Relaxed structures from a DFT study of an adlayer of atomic Cl on Sc/Si-terminated ScSi(010) (axes c < a < b)

They can include metastable forms and reference structures, such as a clean host or a free molecule. Learned potentials proposed many of the starting structures, and made any amorphous part.

A slab (Cl8Sc32Si32), relaxed in rev-vdW-DF2 with the first 32 atoms held:
72
Lattice="10.8048 0 0 -0.896 10.7675 0 0 0 22.5" pbc="T T F"
Sc 0.619 0.673 6
Sc 6.022 0.673 6
Sc 3.096 3.365 6
Sc 8.499 3.365 6
Sc 0.171 6.057 6
Sc 5.574 6.057 6
Sc 2.648 8.749 6
Sc 8.051 8.749 6
Si 3.321 0.673 6.562
Si 8.723 0.673 6.562
Si 0.395 3.365 6.562
Si 5.798 3.365 6.562
Si 2.873 6.057 6.562
Si 8.275 6.057 6.562
Si -0.053 8.749 6.562
Si 5.35 8.749 6.562
Si 4.559 2.019 8.182
Si 9.961 2.019 8.182
Si 1.634 4.711 8.182
Si 7.036 4.711 8.182
Si 4.111 7.403 8.182
Si 9.514 7.403 8.182
Si 1.186 10.095 8.182
Si 6.588 10.095 8.182
Sc 1.858 2.019 8.744
Sc 7.26 2.019 8.744
Sc 4.335 4.711 8.744
Sc 9.738 4.711 8.744
Sc 1.41 7.403 8.744
Sc 6.812 7.403 8.744
Sc 3.887 10.095 8.744
Sc 9.289 10.095 8.744
Sc 4.56 2.02 10.973
Sc 9.963 2.02 10.973
Sc 1.635 4.712 10.973
Sc 7.037 4.712 10.973
Sc 4.112 7.404 10.973
Sc 9.515 7.404 10.973
Sc 1.187 10.096 10.973
Sc 6.589 10.096 10.973
Si 1.859 2.02 11.486
Si 7.261 2.02 11.486
Si 4.336 4.712 11.486
Si 9.739 4.712 11.486
Si 1.411 7.404 11.486
Si 6.814 7.404 11.486
Si 3.888 10.096 11.486
Si 9.291 10.096 11.486
Si 0.621 0.674 13.046
Si 6.023 0.674 13.046
Si 3.098 3.366 13.046
Si 8.5 3.366 13.046
Si 0.173 6.058 13.046
Si 5.575 6.058 13.046
Si 2.65 8.75 13.046
Si 8.052 8.75 13.046
Sc 3.322 0.675 14.001
Sc 8.725 0.675 14.002
Sc 0.397 3.367 14.001
Sc 5.799 3.367 14.001
Sc 2.874 6.059 14.001
Sc 8.277 6.059 14.001
Sc -0.051 8.751 14.001
Sc 5.352 8.751 14.001
Cl 4.561 2.021 15.782
Cl 9.965 2.022 15.782
Cl 1.637 4.714 15.782
Cl 7.038 4.713 15.782
Cl 4.114 7.406 15.782
Cl 9.515 7.405 15.782
Cl 1.188 10.097 15.782
Cl 6.592 10.098 15.782

A slab (Cl9Sc32Si32), relaxed in rev-vdW-DF2 with the first 32 atoms held:
73
Lattice="10.8048 0 0 -0.896 10.7675 0 0 0 22.5" pbc="T T F"
Sc 0.619 0.673 6
Sc 6.022 0.673 6
Sc 3.096 3.365 6
Sc 8.499 3.365 6
Sc 0.171 6.057 6
Sc 5.574 6.057 6
Sc 2.648 8.749 6
Sc 8.051 8.749 6
Si 3.321 0.673 6.562
Si 8.723 0.673 6.562
Si 0.395 3.365 6.562
Si 5.798 3.365 6.562
Si 2.873 6.057 6.562
Si 8.275 6.057 6.562
Si -0.053 8.749 6.562
Si 5.35 8.749 6.562
Si 4.559 2.019 8.182
Si 9.961 2.019 8.182
Si 1.634 4.711 8.182
Si 7.036 4.711 8.182
Si 4.111 7.403 8.182
Si 9.514 7.403 8.182
Si 1.186 10.095 8.182
Si 6.588 10.095 8.182
Sc 1.858 2.019 8.744
Sc 7.26 2.019 8.744
Sc 4.335 4.711 8.744
Sc 9.738 4.711 8.744
Sc 1.41 7.403 8.744
Sc 6.812 7.403 8.744
Sc 3.887 10.095 8.744
Sc 9.289 10.095 8.744
Sc 4.564 2.022 10.956
Sc 9.966 2.012 10.994
Sc 1.636 4.717 10.956
Sc 7.034 4.705 10.956
Sc 4.106 7.4 10.956
Sc 9.509 7.41 10.994
Sc 1.178 10.099 10.994
Sc 6.596 10.091 10.994
Si 7.257 2.022 11.442
Si 1.413 7.4 11.442
Si 1.862 2.024 11.459
Si 4.335 4.711 11.467
Si 9.737 4.711 11.512
Si 6.808 7.398 11.459
Si 3.887 10.095 11.512
Si 9.289 10.095 11.612
Si 6.055 0.7 13.029
Si 8.475 3.329 13.029
Si 3.1 3.369 13.016
Si 0.195 6.093 13.029
Si 5.57 6.053 13.016
Si 2.614 8.722 13.029
Si 0.686 0.746 13.091
Si 7.984 8.676 13.091
Sc 3.386 0.689 13.998
Sc 0.405 3.432 13.999
Sc 5.779 3.382 13.988
Sc 2.891 6.04 13.988
Sc 8.264 5.99 13.999
Sc 5.283 8.733 13.999
Sc 8.766 0.633 14.202
Sc -0.096 8.789 14.203
Cl 4.541 2.107 15.771
Cl 9.818 2.462 15.803
Cl 1.723 4.701 15.771
Cl 6.947 4.721 15.771
Cl 9.657 6.96 15.803
Cl 4.129 7.315 15.771
Cl 1.639 9.988 15.803
Cl 9.289 10.095 15.781
Cl 6.135 10.201 15.803

A slab (Cl9Sc32Si32), relaxed in rev-vdW-DF2 with the first 32 atoms held:
73
Lattice="10.8048 0 0 -0.896 10.7675 0 0 0 22.5" pbc="T T F"
Sc 0.619 0.673 6
Sc 6.022 0.673 6
Sc 3.096 3.365 6
Sc 8.499 3.365 6
Sc 0.171 6.057 6
Sc 5.574 6.057 6
Sc 2.648 8.749 6
Sc 8.051 8.749 6
Si 3.321 0.673 6.562
Si 8.723 0.673 6.562
Si 0.395 3.365 6.562
Si 5.798 3.365 6.562
Si 2.873 6.057 6.562
Si 8.275 6.057 6.562
Si -0.053 8.749 6.562
Si 5.35 8.749 6.562
Si 4.559 2.019 8.182
Si 9.961 2.019 8.182
Si 1.634 4.711 8.182
Si 7.036 4.711 8.182
Si 4.111 7.403 8.182
Si 9.514 7.403 8.182
Si 1.186 10.095 8.182
Si 6.588 10.095 8.182
Sc 1.858 2.019 8.744
Sc 7.26 2.019 8.744
Sc 4.335 4.711 8.744
Sc 9.738 4.711 8.744
Sc 1.41 7.403 8.744
Sc 6.812 7.403 8.744
Sc 3.887 10.095 8.744
Sc 9.289 10.095 8.744
Sc 7.037 4.71 10.931
Sc 4.576 1.997 10.984
Sc 9.986 2.035 10.966
Sc 1.634 4.71 10.956
Sc 4.087 7.386 10.965
Sc 9.497 7.424 10.984
Sc 1.186 10.094 11.003
Sc 6.588 10.094 11.002
Si 1.87 2.021 11.429
Si 7.275 2.031 11.428
Si 1.399 7.4 11.428
Si 6.798 7.39 11.427
Si 4.329 4.684 11.472
Si 9.745 4.737 11.473
Si 3.899 10.087 11.632
Si 9.278 10.102 11.632
Si 3.109 3.304 13.02
Si 8.489 3.393 12.985
Si 5.585 6.028 12.984
Si 0.162 6.117 13.02
Si 0.727 0.744 13.081
Si 6.167 0.749 13.092
Si 2.543 8.677 13.081
Si 7.907 8.671 13.093
Sc 8.907 0.812 13.989
Sc 5.807 3.401 13.989
Sc 0.397 3.466 13.957
Sc 2.871 5.955 13.957
Sc 8.266 6.019 13.989
Sc 5.166 8.608 13.988
Sc 3.523 0.579 14.258
Sc -0.253 8.84 14.254
Cl 4.424 2.402 15.826
Cl 9.869 2.447 15.76
Cl 1.635 4.71 15.756
Cl 7.035 4.711 15.765
Cl 4.205 6.974 15.76
Cl 9.649 7.019 15.826
Cl 8.669 10.043 15.755
Cl 4.509 10.145 15.756
Cl 1.186 10.094 15.923

A slab (Cl9Sc32Si32), relaxed in rev-vdW-DF2 with the first 32 atoms held:
73
Lattice="10.8048 0 0 -0.896 10.7675 0 0 0 22.5" pbc="T T F"
Sc 0.619 0.673 6
Sc 6.022 0.673 6
Sc 3.096 3.365 6
Sc 8.499 3.365 6
Sc 0.171 6.057 6
Sc 5.574 6.057 6
Sc 2.648 8.749 6
Sc 8.051 8.749 6
Si 3.321 0.673 6.562
Si 8.723 0.673 6.562
Si 0.395 3.365 6.562
Si 5.798 3.365 6.562
Si 2.873 6.057 6.562
Si 8.275 6.057 6.562
Si -0.053 8.749 6.562
Si 5.35 8.749 6.562
Si 4.559 2.019 8.182
Si 9.961 2.019 8.182
Si 1.634 4.711 8.182
Si 7.036 4.711 8.182
Si 4.111 7.403 8.182
Si 9.514 7.403 8.182
Si 1.186 10.095 8.182
Si 6.588 10.095 8.182
Sc 1.858 2.019 8.744
Sc 7.26 2.019 8.744
Sc 4.335 4.711 8.744
Sc 9.738 4.711 8.744
Sc 1.41 7.403 8.744
Sc 6.812 7.403 8.744
Sc 3.887 10.095 8.744
Sc 9.289 10.095 8.744
Sc 4.125 7.417 10.933
Sc 4.523 2.02 10.984
Sc 9.936 1.99 10.986
Sc 1.634 4.712 11.002
Sc 7.06 4.694 10.969
Sc 9.517 7.366 10.984
Sc 1.167 10.117 10.969
Sc 6.556 10.059 10.95
Si 6.815 7.382 11.42
Si 3.866 10.096 11.422
Si 7.223 1.984 11.471
Si 4.35 4.716 11.466
Si 1.414 7.418 11.464
Si 9.258 10.054 11.473
Si 1.834 2.034 11.596
Si 9.754 4.688 11.599
Si 0.547 0.596 13.045
Si 5.944 0.64 13.018
Si 8.427 3.284 13.046
Si 5.636 6.061 13.007
Si 8.024 8.666 13.018
Si 2.647 8.81 13.008
Si 3.131 3.471 13.096
Si 0.274 6.101 13.095
Sc 2.982 6.175 13.813
Sc 8.584 0.52 13.961
Sc 5.792 3.367 13.999
Sc -0.049 8.744 13.999
Sc 5.304 8.699 13.96
Sc 3.243 0.769 14.2
Sc 0.172 3.122 14.216
Sc 8.378 5.989 14.202
Cl 4.977 1.865 15.808
Cl 1.884 2.383 15.775
Cl 6.793 4.82 15.814
Cl 10.098 4.765 15.776
Cl 3.987 7.267 15.754
Cl 9.323 7.809 15.808
Cl 1.315 9.862 15.813
Cl 6.406 9.897 15.773
Cl 9.559 1.58 15.867

A slab (Cl9Sc32Si32), relaxed in rev-vdW-DF2 with the first 32 atoms held:
73
Lattice="10.8048 0 0 -0.896 10.7675 0 0 0 22.5" pbc="T T F"
Sc 0.619 0.673 6
Sc 6.022 0.673 6
Sc 3.096 3.365 6
Sc 8.499 3.365 6
Sc 0.171 6.057 6
Sc 5.574 6.057 6
Sc 2.648 8.749 6
Sc 8.051 8.749 6
Si 3.321 0.673 6.562
Si 8.723 0.673 6.562
Si 0.395 3.365 6.562
Si 5.798 3.365 6.562
Si 2.873 6.057 6.562
Si 8.275 6.057 6.562
Si -0.053 8.749 6.562
Si 5.35 8.749 6.562
Si 4.559 2.019 8.182
Si 9.961 2.019 8.182
Si 1.634 4.711 8.182
Si 7.036 4.711 8.182
Si 4.111 7.403 8.182
Si 9.514 7.403 8.182
Si 1.186 10.095 8.182
Si 6.588 10.095 8.182
Sc 1.858 2.019 8.744
Sc 7.26 2.019 8.744
Sc 4.335 4.711 8.744
Sc 9.738 4.711 8.744
Sc 1.41 7.403 8.744
Sc 6.812 7.403 8.744
Sc 3.887 10.095 8.744
Sc 9.289 10.095 8.744
Sc 4.588 2.031 10.963
Sc 9.98 1.998 10.979
Sc 1.646 4.718 10.966
Sc 7.046 4.698 10.952
Sc 4.082 7.426 10.981
Sc 9.501 7.368 10.963
Sc 1.172 10.103 10.983
Sc 6.578 10.078 10.966
Si 4.348 4.732 11.438
Si 6.79 7.385 11.438
Si 1.878 2.032 11.524
Si 7.281 2.012 11.453
Si 9.744 4.686 11.452
Si 1.393 7.423 11.533
Si 3.862 10.107 11.532
Si 9.276 10.07 11.525
Si 0.645 0.648 13.036
Si 6.099 0.665 13.025
Si 8.56 3.307 13.016
Si 3.17 3.432 13.028
Si 0.185 5.978 13.025
Si 5.559 6.07 13.013
Si 7.989 8.668 13.027
Si 2.571 8.82 13.152
Sc 5.883 3.394 13.946
Sc 8.25 5.965 13.946
Sc 3.438 0.882 13.996
Sc 2.876 6.088 13.997
Sc -0.254 8.609 13.999
Sc 5.313 8.739 13.997
Sc 8.86 0.535 14.242
Sc 0.542 3.239 14.243
Cl 6.944 4.794 15.746
Cl 1.942 1.667 15.772
Cl 5.034 1.988 15.761
Cl 1.674 4.923 15.835
Cl 9.584 6.929 15.76
Cl 4.122 7.391 15.786
Cl 6.378 10.036 15.833
Cl 9.646 10.037 15.771
Cl 9.564 2.381 15.854

A slab (Cl10Sc32Si32), relaxed in rev-vdW-DF2 with the first 32 atoms held:
74
Lattice="10.8048 0 0 -0.896 10.7675 0 0 0 22.5" pbc="T T F"
Sc 0.619 0.673 6
Sc 6.022 0.673 6
Sc 3.096 3.365 6
Sc 8.499 3.365 6
Sc 0.171 6.057 6
Sc 5.574 6.057 6
Sc 2.648 8.749 6
Sc 8.051 8.749 6
Si 3.321 0.673 6.562
Si 8.723 0.673 6.562
Si 0.395 3.365 6.562
Si 5.798 3.365 6.562
Si 2.873 6.057 6.562
Si 8.275 6.057 6.562
Si -0.053 8.749 6.562
Si 5.35 8.749 6.562
Si 4.559 2.019 8.182
Si 9.961 2.019 8.182
Si 1.634 4.711 8.182
Si 7.036 4.711 8.182
Si 4.111 7.403 8.182
Si 9.514 7.403 8.182
Si 1.186 10.095 8.182
Si 6.588 10.095 8.182
Sc 1.858 2.019 8.744
Sc 7.26 2.019 8.744
Sc 4.335 4.711 8.744
Sc 9.738 4.711 8.744
Sc 1.41 7.403 8.744
Sc 6.812 7.403 8.744
Sc 3.887 10.095 8.744
Sc 9.289 10.095 8.744
Sc 7.038 4.709 10.943
Sc 4.108 7.405 10.943
Sc 4.558 2.022 10.978
Sc 9.968 2.013 11.009
Sc 1.636 4.711 10.978
Sc 9.51 7.404 10.978
Sc 1.178 10.102 11.009
Sc 6.589 10.092 10.978
Si 4.337 4.714 11.448
Si 6.81 7.401 11.449
Si 1.866 2.029 11.542
Si 7.255 2.019 11.475
Si 9.736 4.716 11.475
Si 1.409 7.399 11.475
Si 3.891 10.095 11.475
Si 9.281 10.086 11.541
Si 6.022 0.673 13.028
Si 8.505 3.359 13.013
Si 0.171 6.057 13.029
Si 5.573 6.057 12.987
Si 2.642 8.755 13.013
Si 0.619 0.673 13.073
Si 3.151 3.425 13.054
Si 7.996 8.69 13.054
Sc 5.829 3.398 13.982
Sc 8.245 6.023 13.982
Sc 2.902 6.092 13.982
Sc 5.318 8.716 13.982
Sc 8.726 0.615 14.217
Sc 3.317 0.731 14.216
Sc 0.453 3.367 14.217
Sc -0.111 8.748 14.218
Cl 1.8 1.955 15.773
Cl 4.949 2.012 15.813
Cl 9.441 2.498 15.812
Cl 6.904 4.832 15.751
Cl 1.595 5.099 15.814
Cl 9.553 7.014 15.813
Cl 4.243 7.282 15.75
Cl 1.706 9.616 15.811
Cl 6.198 10.101 15.814
Cl 9.347 10.158 15.775

A slab (Cl10Sc32Si32), relaxed in rev-vdW-DF2 with the first 32 atoms held:
74
Lattice="10.8048 0 0 -0.896 10.7675 0 0 0 22.5" pbc="T T F"
Sc 0.619 0.673 6
Sc 6.022 0.673 6
Sc 3.096 3.365 6
Sc 8.499 3.365 6
Sc 0.171 6.057 6
Sc 5.574 6.057 6
Sc 2.648 8.749 6
Sc 8.051 8.749 6
Si 3.321 0.673 6.562
Si 8.723 0.673 6.562
Si 0.395 3.365 6.562
Si 5.798 3.365 6.562
Si 2.873 6.057 6.562
Si 8.275 6.057 6.562
Si -0.053 8.749 6.562
Si 5.35 8.749 6.562
Si 4.559 2.019 8.182
Si 9.961 2.019 8.182
Si 1.634 4.711 8.182
Si 7.036 4.711 8.182
Si 4.111 7.403 8.182
Si 9.514 7.403 8.182
Si 1.186 10.095 8.182
Si 6.588 10.095 8.182
Sc 1.858 2.019 8.744
Sc 7.26 2.019 8.744
Sc 4.335 4.711 8.744
Sc 9.738 4.711 8.744
Sc 1.41 7.403 8.744
Sc 6.812 7.403 8.744
Sc 3.887 10.095 8.744
Sc 9.289 10.095 8.744
Sc 1.654 4.723 10.946
Sc 4.585 2.006 10.985
Sc 9.991 2.038 10.983
Sc 7.05 4.702 10.952
Sc 4.093 7.383 10.955
Sc 9.497 7.438 10.982
Sc 1.165 10.097 10.989
Sc 6.58 10.097 11.018
Si 4.345 4.695 11.44
Si 1.4 7.409 11.414
Si 6.797 7.385 11.437
Si 1.882 2.029 11.453
Si 7.287 2.033 11.512
Si 9.761 4.748 11.453
Si 3.87 10.08 11.559
Si 9.264 10.112 11.633
Si 3.168 3.334 13.008
Si 8.561 3.448 13.015
Si 5.59 5.999 12.99
Si 0.172 6.126 13
Si 2.546 8.683 13.049
Si 0.721 0.734 13.068
Si 6.068 0.671 13.051
Si 7.896 8.681 13.095
Sc 0.491 3.493 13.946
Sc 2.889 5.997 13.934
Sc 8.28 6.059 13.994
Sc 5.161 8.62 13.983
Sc 8.89 0.942 14.207
Sc 5.895 3.304 14.219
Sc -0.217 8.817 14.235
Sc 3.476 0.537 14.279
Cl 1.659 4.859 15.737
Cl 4.214 6.988 15.745
Cl 8.701 9.978 15.736
Cl 7.281 1.842 15.802
Cl 4.114 2.398 15.847
Cl 10.39 2.36 15.847
Cl 6.977 5.002 15.816
Cl 9.716 7.01 15.814
Cl 4.356 10.092 15.755
Cl 1.15 10.027 15.938

A slab (Cl10Sc32Si32), relaxed in rev-vdW-DF2 with the first 32 atoms held:
74
Lattice="10.8048 0 0 -0.896 10.7675 0 0 0 22.5" pbc="T T F"
Sc 0.619 0.673 6
Sc 6.022 0.673 6
Sc 3.096 3.365 6
Sc 8.499 3.365 6
Sc 0.171 6.057 6
Sc 5.574 6.057 6
Sc 2.648 8.749 6
Sc 8.051 8.749 6
Si 3.321 0.673 6.562
Si 8.723 0.673 6.562
Si 0.395 3.365 6.562
Si 5.798 3.365 6.562
Si 2.873 6.057 6.562
Si 8.275 6.057 6.562
Si -0.053 8.749 6.562
Si 5.35 8.749 6.562
Si 4.559 2.019 8.182
Si 9.961 2.019 8.182
Si 1.634 4.711 8.182
Si 7.036 4.711 8.182
Si 4.111 7.403 8.182
Si 9.514 7.403 8.182
Si 1.186 10.095 8.182
Si 6.588 10.095 8.182
Sc 1.858 2.019 8.744
Sc 7.26 2.019 8.744
Sc 4.335 4.711 8.744
Sc 9.738 4.711 8.744
Sc 1.41 7.403 8.744
Sc 6.812 7.403 8.744
Sc 3.887 10.095 8.744
Sc 9.289 10.095 8.744
Sc 4.12 7.412 10.939
Sc 6.58 10.085 10.939
Sc 4.541 2.02 10.976
Sc 9.963 2.021 11.011
Sc 1.632 4.709 11.011
Sc 7.055 4.71 10.978
Sc 9.516 7.385 10.977
Sc 1.184 10.113 10.976
Si 6.812 7.403 11.418
Si 3.888 10.094 11.418
Si 7.251 2.016 11.484
Si 4.345 4.715 11.486
Si 1.413 7.413 11.484
Si 9.287 10.085 11.486
Si 1.858 2.019 11.559
Si 9.738 4.711 11.563
Si 5.974 0.646 12.997
Si 5.622 6.085 12.998
Si 8.026 8.699 12.998
Si 2.672 8.799 12.997
Si 0.571 0.642 13.073
Si 8.47 3.311 13.074
Si 3.124 3.416 13.073
Si 0.223 6.09 13.074
Sc 8.64 0.583 13.972
Sc 5.798 3.365 13.981
Sc 2.955 6.147 13.973
Sc -0.052 8.749 13.981
Sc 5.349 8.749 13.952
Sc 3.29 0.701 14.2
Sc 8.303 6.031 14.201
Sc 0.4 3.361 14.565
Cl 4.206 7.507 15.743
Cl 6.493 9.993 15.743
Cl 5.022 1.841 15.78
Cl 6.573 4.886 15.781
Cl 9.301 7.851 15.781
Cl 1.402 9.648 15.78
Cl 9.605 1.628 15.895
Cl 1.905 1.975 15.884
Cl 9.694 4.751 15.874
Cl 1.995 5.098 15.895

A slab (Cl12Sc32Si32), relaxed in rev-vdW-DF2 with the first 32 atoms held:
76
Lattice="10.8048 0 0 -0.896 10.7675 0 0 0 22.5" pbc="T T F"
Sc 0.619 0.673 6
Sc 6.022 0.673 6
Sc 3.096 3.365 6
Sc 8.499 3.365 6
Sc 0.171 6.057 6
Sc 5.574 6.057 6
Sc 2.648 8.749 6
Sc 8.051 8.749 6
Si 3.321 0.673 6.562
Si 8.723 0.673 6.562
Si 0.395 3.365 6.562
Si 5.798 3.365 6.562
Si 2.873 6.057 6.562
Si 8.275 6.057 6.562
Si -0.053 8.749 6.562
Si 5.35 8.749 6.562
Si 4.559 2.019 8.182
Si 9.961 2.019 8.182
Si 1.634 4.711 8.182
Si 7.036 4.711 8.182
Si 4.111 7.403 8.182
Si 9.514 7.403 8.182
Si 1.186 10.095 8.182
Si 6.588 10.095 8.182
Sc 1.858 2.019 8.744
Sc 7.26 2.019 8.744
Sc 4.335 4.711 8.744
Sc 9.738 4.711 8.744
Sc 1.41 7.403 8.744
Sc 6.812 7.403 8.744
Sc 3.887 10.095 8.744
Sc 9.289 10.095 8.744
Sc 4.536 1.994 10.993
Sc 9.96 2.037 10.981
Sc 1.636 4.693 10.981
Sc 7.059 4.736 10.994
Sc 4.129 7.402 10.981
Sc 9.516 7.406 10.968
Sc 1.183 10.091 10.968
Sc 6.571 10.095 10.981
Si 1.846 2.001 11.479
Si 7.255 2.024 11.493
Si 4.34 4.706 11.493
Si 9.749 4.729 11.48
Si 1.42 7.394 11.456
Si 6.83 7.416 11.479
Si 3.87 10.082 11.479
Si 9.28 10.104 11.457
Si 6.009 0.637 13.012
Si 0.547 0.689 13.012
Si 3.061 3.349 13.013
Si 8.534 3.38 13.013
Si 0.244 6.041 13.012
Si 5.586 6.093 13.013
Si 2.671 8.678 13.012
Si 8.028 8.82 13.012
Sc 5.798 3.365 13.879
Sc -0.053 8.748 13.892
Sc 8.413 6.208 14.15
Sc 3.182 0.522 14.15
Sc 8.613 0.774 14.197
Sc 2.982 5.955 14.197
Sc 0.397 3.363 14.666
Sc 5.349 8.749 14.667
Cl 7.002 2.256 15.646
Cl 4.593 4.473 15.645
Cl 2.361 2.158 15.783
Cl 9.235 4.571 15.78
Cl 6.714 6.89 15.782
Cl 9.729 7.637 15.77
Cl 0.97 9.86 15.77
Cl 3.985 10.608 15.782
Cl 10.124 1.556 16.005
Cl 1.471 5.173 16.005
Cl 3.636 7.526 16.005
Cl 7.062 9.971 16.006

A slab (Cl12Sc32Si32), relaxed in rev-vdW-DF2 with the first 32 atoms held:
76
Lattice="10.8048 0 0 -0.896 10.7675 0 0 0 22.5" pbc="T T F"
Sc 0.619 0.673 6
Sc 6.022 0.673 6
Sc 3.096 3.365 6
Sc 8.499 3.365 6
Sc 0.171 6.057 6
Sc 5.574 6.057 6
Sc 2.648 8.749 6
Sc 8.051 8.749 6
Si 3.321 0.673 6.562
Si 8.723 0.673 6.562
Si 0.395 3.365 6.562
Si 5.798 3.365 6.562
Si 2.873 6.057 6.562
Si 8.275 6.057 6.562
Si -0.053 8.749 6.562
Si 5.35 8.749 6.562
Si 4.559 2.019 8.182
Si 9.961 2.019 8.182
Si 1.634 4.711 8.182
Si 7.036 4.711 8.182
Si 4.111 7.403 8.182
Si 9.514 7.403 8.182
Si 1.186 10.095 8.182
Si 6.588 10.095 8.182
Sc 1.858 2.019 8.744
Sc 7.26 2.019 8.744
Sc 4.335 4.711 8.744
Sc 9.738 4.711 8.744
Sc 1.41 7.403 8.744
Sc 6.812 7.403 8.744
Sc 3.887 10.095 8.744
Sc 9.289 10.095 8.744
Sc 4.581 2.043 10.969
Sc 9.985 1.998 11.001
Sc 1.656 4.735 10.968
Sc 7.056 4.693 10.982
Sc 4.092 7.421 10.982
Sc 9.491 7.379 10.968
Sc 1.163 10.116 11.001
Sc 6.566 10.071 10.968
Si 4.364 4.743 11.414
Si 6.783 7.371 11.414
Si 1.882 2.045 11.52
Si 7.28 2.001 11.487
Si 9.757 4.693 11.487
Si 1.39 7.421 11.486
Si 3.868 10.113 11.487
Si 9.266 10.069 11.519
Si 0.619 0.672 13.024
Si 6.022 0.673 13.012
Si 8.593 3.278 13.007
Si 3.187 3.464 12.981
Si 0.172 6.057 13.011
Si 5.573 6.057 13
Si 7.961 8.651 12.981
Si 2.554 8.835 13.007
Sc 8.652 0.392 14.191
Sc 3.391 0.954 14.189
Sc 6.016 3.31 14.186
Sc 0.669 3.459 14.189
Sc 8.347 5.843 14.185
Sc 2.799 6.271 14.187
Sc -0.326 8.655 14.191
Sc 5.131 8.803 14.185
Cl 1.625 1.766 15.745
Cl 7.68 1.957 15.722
Cl 9.833 4.297 15.721
Cl 1.314 7.817 15.723
Cl 3.468 10.156 15.72
Cl 9.523 10.348 15.747
Cl 4.579 2.515 15.905
Cl 2.126 4.772 15.905
Cl 6.734 4.989 15.857
Cl 4.414 7.124 15.857
Cl 9.021 7.341 15.904
Cl 6.568 9.597 15.904

A slab (Cl12Sc32Si32), relaxed in rev-vdW-DF2 with the first 32 atoms held:
76
Lattice="10.8048 0 0 -0.896 10.7675 0 0 0 22.5" pbc="T T F"
Sc 0.619 0.673 6
Sc 6.022 0.673 6
Sc 3.096 3.365 6
Sc 8.499 3.365 6
Sc 0.171 6.057 6
Sc 5.574 6.057 6
Sc 2.648 8.749 6
Sc 8.051 8.749 6
Si 3.321 0.673 6.562
Si 8.723 0.673 6.562
Si 0.395 3.365 6.562
Si 5.798 3.365 6.562
Si 2.873 6.057 6.562
Si 8.275 6.057 6.562
Si -0.053 8.749 6.562
Si 5.35 8.749 6.562
Si 4.559 2.019 8.182
Si 9.961 2.019 8.182
Si 1.634 4.711 8.182
Si 7.036 4.711 8.182
Si 4.111 7.403 8.182
Si 9.514 7.403 8.182
Si 1.186 10.095 8.182
Si 6.588 10.095 8.182
Sc 1.858 2.019 8.744
Sc 7.26 2.019 8.744
Sc 4.335 4.711 8.744
Sc 9.738 4.711 8.744
Sc 1.41 7.403 8.744
Sc 6.812 7.403 8.744
Sc 3.887 10.095 8.744
Sc 9.289 10.095 8.744
Sc 4.559 2.017 10.975
Sc 9.962 2.016 10.97
Sc 1.634 4.708 10.969
Sc 7.036 4.709 10.975
Sc 4.111 7.401 10.969
Sc 9.513 7.4 10.975
Sc 1.186 10.092 10.975
Sc 6.588 10.093 10.97
Si 1.858 2.016 11.481
Si 7.261 2.017 11.481
Si 4.335 4.709 11.48
Si 9.738 4.707 11.48
Si 1.41 7.399 11.481
Si 6.811 7.401 11.48
Si 3.888 10.092 11.481
Si 9.289 10.092 11.48
Si 0.672 0.622 13.02
Si 5.97 0.719 13.021
Si 3.149 3.315 13.02
Si 8.447 3.411 13.02
Si 5.626 6.006 13.02
Si 0.119 6.101 13.021
Si 8.103 8.698 13.02
Si 2.596 8.794 13.021
Sc 8.723 0.67 13.848
Sc 0.394 3.363 13.847
Sc 2.873 6.053 13.847
Sc 5.35 8.746 13.847
Sc 3.323 0.671 14.573
Sc 5.799 3.363 14.574
Sc 8.277 6.054 14.575
Sc -0.051 8.748 14.574
Cl 7.577 1.73 15.658
Cl 1.549 2.308 15.656
Cl 10.054 4.421 15.661
Cl 4.024 4.999 15.659
Cl 1.727 7.115 15.658
Cl 6.503 7.691 15.658
Cl 4.205 9.806 15.659
Cl 8.98 10.384 15.659
Cl 4.561 2.017 16.249
Cl 7.037 4.71 16.249
Cl 9.516 7.402 16.249
Cl 1.188 10.094 16.248

A slab (Cl12Sc32Si32), relaxed in rev-vdW-DF2 with the first 32 atoms held:
76
Lattice="10.8048 0 0 -0.896 10.7675 0 0 0 22.5" pbc="T T F"
Sc 0.619 0.673 6
Sc 6.022 0.673 6
Sc 3.096 3.365 6
Sc 8.499 3.365 6
Sc 0.171 6.057 6
Sc 5.574 6.057 6
Sc 2.648 8.749 6
Sc 8.051 8.749 6
Si 3.321 0.673 6.562
Si 8.723 0.673 6.562
Si 0.395 3.365 6.562
Si 5.798 3.365 6.562
Si 2.873 6.057 6.562
Si 8.275 6.057 6.562
Si -0.053 8.749 6.562
Si 5.35 8.749 6.562
Si 4.559 2.019 8.182
Si 9.961 2.019 8.182
Si 1.634 4.711 8.182
Si 7.036 4.711 8.182
Si 4.111 7.403 8.182
Si 9.514 7.403 8.182
Si 1.186 10.095 8.182
Si 6.588 10.095 8.182
Sc 1.858 2.019 8.744
Sc 7.26 2.019 8.744
Sc 4.335 4.711 8.744
Sc 9.738 4.711 8.744
Sc 1.41 7.403 8.744
Sc 6.812 7.403 8.744
Sc 3.887 10.095 8.744
Sc 9.289 10.095 8.744
Sc 4.557 2.02 10.983
Sc 9.963 2.016 10.982
Sc 1.635 4.708 10.983
Sc 7.034 4.711 10.982
Sc 4.112 7.4 10.982
Sc 9.511 7.403 10.983
Sc 1.184 10.095 10.982
Sc 6.59 10.092 10.983
Si 1.858 2.018 11.487
Si 7.26 2.018 11.469
Si 4.335 4.71 11.487
Si 9.737 4.709 11.469
Si 1.409 7.402 11.469
Si 6.812 7.401 11.487
Si 3.887 10.093 11.469
Si 9.289 10.093 11.486
Si 0.619 0.671 13.01
Si 6.02 0.672 13
Si 3.097 3.364 13.011
Si 8.498 3.364 13
Si 0.17 6.056 13
Si 5.573 6.055 13.011
Si 2.647 8.749 13
Si 8.051 8.748 13.011
Sc 8.754 0.643 14.177
Sc 3.289 0.7 14.179
Sc 0.425 3.336 14.175
Sc 5.766 3.393 14.182
Sc 2.902 6.028 14.178
Sc 8.244 6.083 14.18
Sc 5.379 8.72 14.176
Sc -0.085 8.778 14.181
Cl 1.856 2.019 15.697
Cl 4.332 4.71 15.7
Cl 6.81 7.403 15.698
Cl 9.288 10.095 15.701
Cl 4.907 1.694 15.821
Cl 9.609 2.342 15.815
Cl 7.386 4.387 15.822
Cl 1.28 5.033 15.815
Cl 9.863 7.08 15.821
Cl 3.758 7.726 15.816
Cl 1.535 9.772 15.821
Cl 6.236 10.419 15.815
